Relaxed structures from a DFT study of Pt on Ru's site at the coherent twin boundary on (111) in Ru (Fm-3m)

They can include metastable forms and reference structures, such as a clean host or a free molecule. Learned potentials proposed many of the starting structures, and made any amorphous part.

A guest at one site (PtRu191), relaxed in r2SCAN:
192
Lattice="8.0305 -4.6364 0 0 9.2729 0 0 0 34.8831" pbc="T T T"
Ru 4.015 -2.318 0.041
Ru 6.676 -2.291 0.041
Pt 0 0 0.041
Ru 2.708 0 0.041
Ru 5.354 0 0.041
Ru 1.354 2.346 0.041
Ru 4.015 2.318 0.041
Ru 6.676 2.291 0.041
Ru 0 4.636 0.041
Ru 2.677 4.636 0.041
Ru 5.322 4.636 0.041
Ru 1.354 6.927 0.041
Ru 5.356 -3.092 2.23
Ru 4.012 -0.772 2.236
Ru 6.693 -0.776 2.236
Ru 2.675 1.544 2.23
Ru 5.356 1.547 2.236
Ru 1.338 3.861 2.236
Ru 4.018 3.865 2.236
Ru 0 6.184 2.23
Ru 2.675 6.184 2.236
Ru 1.355 -0.783 2.259
Ru 0 1.565 2.259
Ru 6.675 3.854 2.259
Ru 6.692 -3.864 4.4
Ru 2.675 -1.544 4.394
Ru 5.352 -1.543 4.403
Ru 1.339 0.773 4.4
Ru 4.018 0.773 4.403
Ru 6.691 0.77 4.403
Ru 0 3.088 4.394
Ru 2.679 3.093 4.403
Ru 5.356 3.092 4.394
Ru 1.339 5.406 4.403
Ru 4.012 5.41 4.403
Ru 0 7.727 4.4
Ru 4.021 -2.321 6.632
Ru 6.691 -2.319 6.628
Ru 0 0 6.627
Ru 2.677 0.001 6.628
Ru 5.354 0 6.623
Ru 1.339 2.318 6.628
Ru 4.01 2.315 6.632
Ru 6.693 2.318 6.628
Ru 0 4.643 6.632
Ru 2.677 4.636 6.623
Ru 5.354 4.637 6.628
Ru 1.338 6.954 6.628
Ru 5.354 -3.091 8.763
Ru 1.338 -0.773 8.764
Ru 4.015 -0.773 8.765
Ru 6.692 -0.773 8.765
Ru 0 1.545 8.764
Ru 2.677 1.545 8.763
Ru 5.354 1.545 8.765
Ru 1.338 3.864 8.765
Ru 4.015 3.864 8.765
Ru 6.692 3.864 8.764
Ru 0 6.182 8.763
Ru 2.677 6.182 8.765
Ru 4.015 -2.318 10.901
Ru 6.693 -2.318 10.901
Ru 0 0 10.901
Ru 2.677 -0.001 10.901
Ru 5.354 0 10.9
Ru 1.338 2.319 10.901
Ru 4.016 2.318 10.901
Ru 6.691 2.318 10.901
Ru 0 4.636 10.901
Ru 2.677 4.636 10.9
Ru 5.354 4.636 10.901
Ru 1.339 6.955 10.901
Ru 6.692 -3.863 13.127
Ru 2.677 -1.545 13.126
Ru 5.354 -1.546 13.127
Ru 1.339 0.773 13.127
Ru 4.015 0.773 13.127
Ru 6.692 0.773 13.127
Ru 0 3.091 13.126
Ru 2.677 3.091 13.127
Ru 5.354 3.091 13.126
Ru 1.338 5.409 13.127
Ru 4.016 5.409 13.127
Ru 0 7.727 13.127
Ru 5.354 -3.091 15.292
Ru 1.338 -0.773 15.292
Ru 4.015 -0.773 15.292
Ru 6.692 -0.773 15.292
Ru 0 1.545 15.292
Ru 2.677 1.545 15.292
Ru 5.354 1.545 15.292
Ru 1.338 3.864 15.292
Ru 4.015 3.864 15.292
Ru 6.692 3.864 15.292
Ru 0 6.182 15.292
Ru 2.677 6.182 15.292
Ru 4.015 -2.318 17.482
Ru 6.692 -2.318 17.482
Ru 0 0 17.482
Ru 2.677 0 17.482
Ru 5.354 0 17.482
Ru 1.338 2.318 17.482
Ru 4.015 2.318 17.482
Ru 6.692 2.318 17.482
Ru 0 4.636 17.482
Ru 2.677 4.636 17.482
Ru 5.354 4.636 17.482
Ru 1.338 6.955 17.482
Ru 6.692 -3.864 19.673
Ru 2.677 -1.545 19.673
Ru 5.354 -1.545 19.673
Ru 1.338 0.773 19.673
Ru 4.015 0.773 19.673
Ru 6.692 0.773 19.673
Ru 0 3.091 19.673
Ru 2.677 3.091 19.673
Ru 5.354 3.091 19.673
Ru 1.338 5.409 19.673
Ru 4.015 5.409 19.673
Ru 0 7.728 19.673
Ru 5.354 -3.091 21.839
Ru 1.339 -0.773 21.838
Ru 4.015 -0.773 21.838
Ru 6.692 -0.773 21.838
Ru 0 1.546 21.838
Ru 2.677 1.545 21.839
Ru 5.354 1.546 21.838
Ru 1.338 3.863 21.838
Ru 4.016 3.864 21.838
Ru 6.692 3.863 21.838
Ru 0 6.182 21.839
Ru 2.677 6.182 21.838
Ru 4.016 -2.318 24.063
Ru 6.691 -2.318 24.064
Ru 0 0 24.064
Ru 2.677 0.001 24.064
Ru 5.354 0 24.065
Ru 1.339 2.318 24.064
Ru 4.015 2.318 24.063
Ru 6.693 2.318 24.064
Ru 0 4.637 24.063
Ru 2.677 4.636 24.065
Ru 5.354 4.637 24.064
Ru 1.338 6.954 24.064
Ru 6.692 -3.864 26.201
Ru 2.677 -1.545 26.202
Ru 5.354 -1.545 26.2
Ru 1.338 0.773 26.201
Ru 4.015 0.773 26.2
Ru 6.692 0.773 26.2
Ru 0 3.091 26.202
Ru 2.677 3.091 26.2
Ru 5.354 3.091 26.202
Ru 1.338 5.409 26.2
Ru 4.015 5.409 26.2
Ru 0 7.727 26.201
Ru 4.01 -2.315 28.332
Ru 6.693 -2.318 28.337
Ru 0 0 28.338
Ru 2.677 -0.001 28.337
Ru 5.354 0 28.342
Ru 1.338 2.319 28.337
Ru 4.021 2.321 28.332
Ru 6.691 2.319 28.337
Ru 0 4.63 28.332
Ru 2.677 4.636 28.342
Ru 5.354 4.636 28.337
Ru 1.339 6.955 28.337
Ru 5.356 -3.092 30.57
Ru 1.339 -0.773 30.565
Ru 4.018 -0.773 30.561
Ru 6.691 -0.77 30.561
Ru 0 1.546 30.565
Ru 2.675 1.544 30.57
Ru 5.352 1.543 30.561
Ru 1.339 3.867 30.561
Ru 4.012 3.863 30.561
Ru 6.692 3.864 30.565
Ru 0 6.185 30.57
Ru 2.679 6.179 30.561
Ru 6.675 -3.854 32.706
Ru 2.675 -1.544 32.735
Ru 5.356 -1.547 32.729
Ru 1.355 0.783 32.706
Ru 4.012 0.772 32.729
Ru 6.693 0.776 32.729
Ru 0 3.088 32.735
Ru 2.675 3.089 32.729
Ru 5.356 3.092 32.735
Ru 1.338 5.412 32.729
Ru 4.018 5.408 32.729
Ru 0 7.708 32.706
